Relaxed structures from a DFT study of the reaction NH3(g) + CH3* → NH2* + CH4(g) (exchange with a surface group; the molecule's H atom bonds to the surface group's C atom, and the rest of the molecule stays on the surface) at a surface Ga atom on otherwise clean Al0.25Ga0.75N(10-10)

They can include metastable forms and reference structures, such as a clean host or a free molecule. Learned potentials proposed many of the starting structures, and made any amorphous part.

A slab (Al11CGa37H23N49), relaxed in r2SCAN+rVV10 with the first 48 atoms held:
121
Lattice="12.6345 0 0 0 10.2476 0 0 0 25" pbc="T T F"
H 0 4.611 6
H 3.159 4.614 6.01
H 6.317 4.614 6.01
H 9.476 4.614 6.01
H 0 9.738 6.01
H 3.159 9.735 6
H 6.317 9.738 6.01
H 9.476 9.738 6.01
H 0 2.264 6.539
H 3.159 2.264 6.539
H 6.317 2.264 6.539
H 9.476 2.264 6.539
H 0 7.388 6.539
H 3.159 7.388 6.539
H 6.317 7.388 6.539
H 9.476 7.388 6.539
Ga 0 0 7.495
Al 3.159 0 7.495
Ga 6.317 0 7.495
Ga 9.476 0 7.495
N 0 1.936 7.495
N 3.159 1.936 7.495
N 6.317 1.936 7.495
N 9.476 1.936 7.495
Al 0 5.124 7.495
Ga 3.159 5.124 7.495
Ga 6.317 5.124 7.495
Ga 9.476 5.124 7.495
N 0 7.06 7.495
N 3.159 7.06 7.495
N 6.317 7.06 7.495
N 9.476 7.06 7.495
Ga 1.579 2.562 8.406
Al 4.738 2.562 8.406
Ga 7.897 2.562 8.406
Al 11.055 2.562 8.406
N 1.579 4.498 8.406
N 4.738 4.498 8.406
N 7.897 4.498 8.406
N 11.055 4.498 8.406
Ga 1.579 7.686 8.406
Ga 4.738 7.686 8.406
Ga 7.897 7.686 8.406
Ga 11.055 7.686 8.406
N 1.579 9.622 8.406
N 4.738 9.622 8.406
N 7.897 9.622 8.406
N 11.055 9.622 8.406
N 1.626 1.941 10.244
N 7.879 1.913 10.223
N 11.062 1.933 10.177
N 4.697 1.952 10.181
Ga 1.592 5.067 10.25
Al 4.742 5.069 10.207
Al 7.886 5.083 10.213
Ga 11.049 5.09 10.25
N 1.577 7.026 10.225
N 4.743 6.979 10.212
N 7.931 6.998 10.227
N 11.021 7.052 10.241
Ga 1.581 10.233 10.244
Ga 4.74 10.235 10.242
Ga 11.046 10.214 10.247
Ga 7.9 10.207 10.251
Ga 0.022 2.56 11.128
Al 3.177 2.553 11.145
Ga 6.278 2.565 11.12
Ga 9.473 2.568 11.087
N 3.218 4.446 11.119
N 6.308 4.529 11.121
N 9.426 4.501 11.126
Ga 3.167 7.68 11.09
Ga 6.326 7.676 11.081
Al 9.469 7.666 11.096
Ga 12.627 7.683 11.107
N 0.001 4.493 11.177
N 9.477 9.549 11.155
N 0.003 9.616 11.171
N 3.158 9.603 11.154
N 6.311 9.612 11.183
N 3.178 1.947 12.933
Al 6.348 5.086 12.949
N 9.441 7.05 12.938
Ga 3.175 0.007 13.042
N 0.004 1.909 12.993
N 6.297 1.862 12.954
N 9.466 1.888 12.973
Ga 3.123 5.05 12.988
N 0 7.023 13.001
N 3.168 7.005 12.98
N 6.346 6.974 12.984
Al 6.332 10.218 13.039
Ga 0.026 5.074 13.101
Ga 9.458 5.095 13.054
Ga 9.448 10.19 13.077
Ga 12.622 10.223 13.07
Ga 7.864 2.692 13.589
Ga 11.047 2.705 13.613
Ga 1.592 7.822 13.633
Ga 4.76 7.839 13.574
Al 7.883 7.797 13.575
Ga 11.039 7.827 13.622
Ga 1.607 2.639 13.832
N 4.789 4.474 13.791
N 7.839 4.492 13.823
N 7.844 9.539 13.812
N 4.777 9.62 13.819
N 1.609 4.491 13.924
N 11.038 4.497 13.892
N 1.593 9.618 13.919
N 11.045 9.615 13.922
Ga 4.743 2.5 13.976
H 4.786 4.79 14.761
H 1.559 0.631 15.286
N 1.575 1.632 15.601
C 4.825 2.078 15.901
H 4.505 1.053 16.098
H 0.762 1.826 16.175
H 2.408 1.79 16.16
H 5.862 2.155 16.242
H 4.246 2.782 16.508

A slab (Al11CGa37H23N49), relaxed in r2SCAN+rVV10 with the first 48 atoms held:
121
Lattice="12.6345 0 0 0 10.2476 0 0 0 25" pbc="T T F"
H 0 4.611 6
H 3.159 4.614 6.01
H 6.317 4.614 6.01
H 9.476 4.614 6.01
H 0 9.738 6.01
H 3.159 9.735 6
H 6.317 9.738 6.01
H 9.476 9.738 6.01
H 0 2.264 6.539
H 3.159 2.264 6.539
H 6.317 2.264 6.539
H 9.476 2.264 6.539
H 0 7.388 6.539
H 3.159 7.388 6.539
H 6.317 7.388 6.539
H 9.476 7.388 6.539
Ga 0 0 7.495
Al 3.159 0 7.495
Ga 6.317 0 7.495
Ga 9.476 0 7.495
N 0 1.936 7.495
N 3.159 1.936 7.495
N 6.317 1.936 7.495
N 9.476 1.936 7.495
Al 0 5.124 7.495
Ga 3.159 5.124 7.495
Ga 6.317 5.124 7.495
Ga 9.476 5.124 7.495
N 0 7.06 7.495
N 3.159 7.06 7.495
N 6.317 7.06 7.495
N 9.476 7.06 7.495
Ga 1.579 2.562 8.406
Al 4.738 2.562 8.406
Ga 7.897 2.562 8.406
Al 11.055 2.562 8.406
N 1.579 4.498 8.406
N 4.738 4.498 8.406
N 7.897 4.498 8.406
N 11.055 4.498 8.406
Ga 1.579 7.686 8.406
Ga 4.738 7.686 8.406
Ga 7.897 7.686 8.406
Ga 11.055 7.686 8.406
N 1.579 9.622 8.406
N 4.738 9.622 8.406
N 7.897 9.622 8.406
N 11.055 9.622 8.406
N 1.624 1.94 10.241
N 7.876 1.914 10.225
N 11.048 1.932 10.176
N 4.715 1.952 10.179
Ga 1.592 5.07 10.249
Al 4.749 5.068 10.208
Al 7.884 5.079 10.214
N 1.576 7.028 10.228
N 4.742 6.978 10.212
N 7.93 6.995 10.225
N 11.023 7.052 10.241
Ga 1.58 10.227 10.249
Ga 4.744 10.236 10.242
Ga 7.898 10.213 10.244
Ga 11.045 10.214 10.247
Ga 11.043 5.09 10.25
Ga 0.002 2.558 11.096
Al 3.194 2.551 11.108
Ga 9.453 2.572 11.113
N 3.22 4.445 11.117
N 6.309 4.53 11.127
N 9.424 4.505 11.127
Ga 3.168 7.684 11.091
Ga 6.326 7.67 11.082
Al 9.468 7.658 11.094
Ga 12.626 7.69 11.11
N 9.471 9.542 11.149
Ga 6.294 2.566 11.161
N 0 4.491 11.178
N 3.164 9.605 11.154
N 6.317 9.608 11.183
N 12.632 9.622 11.178
N 3.183 1.936 12.899
N 9.437 7.053 12.937
N 6.299 1.869 12.981
N 9.462 1.895 12.966
N 12.63 1.901 12.99
Ga 3.149 5.064 12.984
Al 6.371 5.071 12.96
N -0.001 7.026 13.007
N 3.169 7.006 12.984
N 6.349 6.973 12.986
Al 6.325 10.227 13.02
Ga 9.455 10.199 13.04
Ga 0 5.087 13.099
Ga 9.43 5.083 13.06
Ga 3.169 10.245 13.06
Ga 12.627 10.215 13.104
Ga 1.606 2.69 13.599
Ga 11.035 2.707 13.608
Ga 1.593 7.837 13.637
Ga 4.764 7.839 13.576
Al 7.882 7.798 13.577
Ga 11.032 7.827 13.623
Ga 7.871 2.639 13.814
N 4.795 4.467 13.796
N 7.838 4.488 13.849
N 4.784 9.62 13.818
N 7.845 9.551 13.837
N 1.608 4.484 13.899
N 11.028 4.499 13.892
N 1.596 9.626 13.911
N 11.03 9.615 13.923
Ga 4.736 2.489 13.983
H 4.785 4.785 14.766
H 7.915 0.618 15.254
N 7.958 1.611 15.58
H 3.68 1.214 15.901
C 4.394 2.041 15.874
H 8.812 1.755 16.109
H 7.17 1.797 16.191
H 3.952 2.899 16.388
H 5.25 1.71 16.465

A slab (Al11CGa37H23N49), relaxed in r2SCAN+rVV10 with the first 48 atoms held:
121
Lattice="12.6345 0 0 0 10.2476 0 0 0 25" pbc="T T F"
H 0 4.611 6
H 3.159 4.614 6.01
H 6.317 4.614 6.01
H 9.476 4.614 6.01
H 0 9.738 6.01
H 3.159 9.735 6
H 6.317 9.738 6.01
H 9.476 9.738 6.01
H 0 2.264 6.539
H 3.159 2.264 6.539
H 6.317 2.264 6.539
H 9.476 2.264 6.539
H 0 7.388 6.539
H 3.159 7.388 6.539
H 6.317 7.388 6.539
H 9.476 7.388 6.539
Ga 0 0 7.495
Al 3.159 0 7.495
Ga 6.317 0 7.495
Ga 9.476 0 7.495
N 0 1.936 7.495
N 3.159 1.936 7.495
N 6.317 1.936 7.495
N 9.476 1.936 7.495
Al 0 5.124 7.495
Ga 3.159 5.124 7.495
Ga 6.317 5.124 7.495
Ga 9.476 5.124 7.495
N 0 7.06 7.495
N 3.159 7.06 7.495
N 6.317 7.06 7.495
N 9.476 7.06 7.495
Ga 1.579 2.562 8.406
Al 4.738 2.562 8.406
Ga 7.897 2.562 8.406
Al 11.055 2.562 8.406
N 1.579 4.498 8.406
N 4.738 4.498 8.406
N 7.897 4.498 8.406
N 11.055 4.498 8.406
Ga 1.579 7.686 8.406
Ga 4.738 7.686 8.406
Ga 7.897 7.686 8.406
Ga 11.055 7.686 8.406
N 1.579 9.622 8.406
N 4.738 9.622 8.406
N 7.897 9.622 8.406
N 11.055 9.622 8.406
N 1.625 1.941 10.244
N 7.878 1.913 10.223
N 11.048 1.933 10.176
N 4.714 1.952 10.179
Ga 1.591 5.07 10.249
Al 4.749 5.068 10.207
Al 7.885 5.079 10.214
N 1.576 7.028 10.227
N 4.741 6.978 10.212
N 7.93 6.995 10.224
N 11.023 7.052 10.241
Ga 4.743 10.236 10.242
Ga 7.898 10.212 10.244
Ga 11.045 10.214 10.247
Ga 11.042 5.089 10.25
Ga 1.58 10.227 10.25
Ga 0.002 2.558 11.097
Al 3.195 2.55 11.112
Ga 9.453 2.571 11.116
N 3.219 4.444 11.118
N 6.309 4.531 11.124
N 9.424 4.504 11.127
Ga 3.167 7.686 11.091
Ga 6.326 7.669 11.08
Al 9.467 7.658 11.094
Ga 12.625 7.691 11.11
N 9.471 9.543 11.149
Ga 6.297 2.566 11.155
N -0.001 4.491 11.178
N 3.164 9.607 11.157
N 6.316 9.607 11.181
N 12.632 9.622 11.178
N 3.188 1.937 12.911
N 9.436 7.052 12.937
N 6.302 1.869 12.968
N 9.46 1.895 12.971
N 12.629 1.902 12.992
Ga 3.146 5.067 12.982
Al 6.37 5.072 12.957
N 3.166 7.009 12.983
N 6.349 6.973 12.982
N 12.633 7.027 13.006
Al 6.325 10.227 13.016
Ga 9.454 10.199 13.043
Ga 9.428 5.082 13.06
Ga 12.633 5.088 13.099
Ga 3.17 10.244 13.066
Ga 12.626 10.215 13.104
Ga 1.605 2.691 13.6
Ga 11.035 2.707 13.612
Ga 1.591 7.838 13.638
Ga 4.764 7.838 13.573
Al 7.882 7.797 13.576
Ga 11.031 7.827 13.623
Ga 7.866 2.638 13.815
N 4.792 4.475 13.791
N 7.835 4.488 13.849
N 7.844 9.549 13.834
N 4.787 9.619 13.818
N 1.607 4.485 13.899
N 11.027 4.499 13.892
N 1.594 9.627 13.911
N 11.029 9.615 13.922
Ga 4.748 2.5 13.974
H 4.785 4.789 14.762
H 7.91 0.621 15.268
N 7.904 1.616 15.587
C 4.597 2.091 15.898
H 4.822 1.043 16.101
H 7.073 1.771 16.151
H 8.719 1.793 16.164
H 3.569 2.274 16.224
H 5.228 2.74 16.513

A slab (Al11Ga37H19N49), relaxed in r2SCAN+rVV10 with the first 48 atoms held:
116
Lattice="12.6345 0 0 0 10.2476 0 0 0 25" pbc="T T F"
H 0 4.611 6
H 3.159 4.614 6.01
H 6.317 4.614 6.01
H 9.476 4.614 6.01
H 0 9.738 6.01
H 3.159 9.735 6
H 6.317 9.738 6.01
H 9.476 9.738 6.01
H 0 2.264 6.539
H 3.159 2.264 6.539
H 6.317 2.264 6.539
H 9.476 2.264 6.539
H 0 7.388 6.539
H 3.159 7.388 6.539
H 6.317 7.388 6.539
H 9.476 7.388 6.539
Ga 0 0 7.495
Al 3.159 0 7.495
Ga 6.317 0 7.495
Ga 9.476 0 7.495
N 0 1.936 7.495
N 3.159 1.936 7.495
N 6.317 1.936 7.495
N 9.476 1.936 7.495
Al 0 5.124 7.495
Ga 3.159 5.124 7.495
Ga 6.317 5.124 7.495
Ga 9.476 5.124 7.495
N 0 7.06 7.495
N 3.159 7.06 7.495
N 6.317 7.06 7.495
N 9.476 7.06 7.495
Ga 1.579 2.562 8.406
Al 4.738 2.562 8.406
Ga 7.897 2.562 8.406
Al 11.055 2.562 8.406
N 1.579 4.498 8.406
N 4.738 4.498 8.406
N 7.897 4.498 8.406
N 11.055 4.498 8.406
Ga 1.579 7.686 8.406
Ga 4.738 7.686 8.406
Ga 7.897 7.686 8.406
Ga 11.055 7.686 8.406
N 1.579 9.622 8.406
N 4.738 9.622 8.406
N 7.897 9.622 8.406
N 11.055 9.622 8.406
N 1.62 1.939 10.239
N 4.707 1.949 10.174
N 7.881 1.913 10.227
N 11.058 1.931 10.18
Ga 1.59 5.071 10.25
Al 4.745 5.072 10.205
Al 7.885 5.083 10.215
Ga 11.047 5.091 10.25
N 1.575 7.027 10.227
N 4.743 6.98 10.213
N 7.93 6.997 10.228
N 11.022 7.053 10.242
Ga 1.579 10.225 10.249
Ga 4.741 10.23 10.243
Ga 7.899 10.206 10.251
Ga 11.046 10.209 10.25
Ga 0.011 2.557 11.117
Al 3.183 2.552 11.104
Ga 6.283 2.566 11.123
Ga 9.473 2.569 11.098
N 3.22 4.446 11.116
N 6.306 4.529 11.127
N 9.425 4.5 11.127
Ga 3.167 7.683 11.093
Ga 6.326 7.676 11.086
Al 9.468 7.666 11.099
Ga 12.626 7.691 11.115
N 0 4.489 11.178
N 9.474 9.548 11.154
N -0.001 9.622 11.177
N 3.163 9.602 11.152
N 6.311 9.613 11.185
N 3.183 1.931 12.88
N 9.439 7.047 12.939
N 0.006 1.904 13.015
N 6.294 1.863 12.963
N 9.471 1.888 12.984
Ga 3.141 5.063 12.985
Al 6.35 5.085 12.958
N 0.001 7.019 13.005
N 3.172 7.004 12.985
N 6.343 6.972 12.99
Al 6.332 10.217 13.041
Ga 0.008 5.08 13.101
Ga 9.456 5.093 13.055
Ga 3.165 10.243 13.059
Ga 9.447 10.187 13.077
Ga 12.63 10.214 13.107
Ga 7.864 2.686 13.605
Ga 11.048 2.702 13.648
Ga 1.592 7.83 13.642
Ga 4.76 7.844 13.585
Al 7.883 7.794 13.582
Ga 11.037 7.821 13.63
Ga 1.632 2.675 13.658
N 4.792 4.464 13.806
N 7.839 4.488 13.826
N 7.843 9.537 13.807
N 4.778 9.626 13.823
Ga 4.72 2.506 13.944
N 1.61 4.48 13.898
N 11.033 4.498 13.895
N 1.597 9.617 13.901
N 11.038 9.607 13.914
H 4.769 4.774 14.778
N 4.313 2.046 15.692
H 4.44 1.056 15.874
H 4.765 2.562 16.436
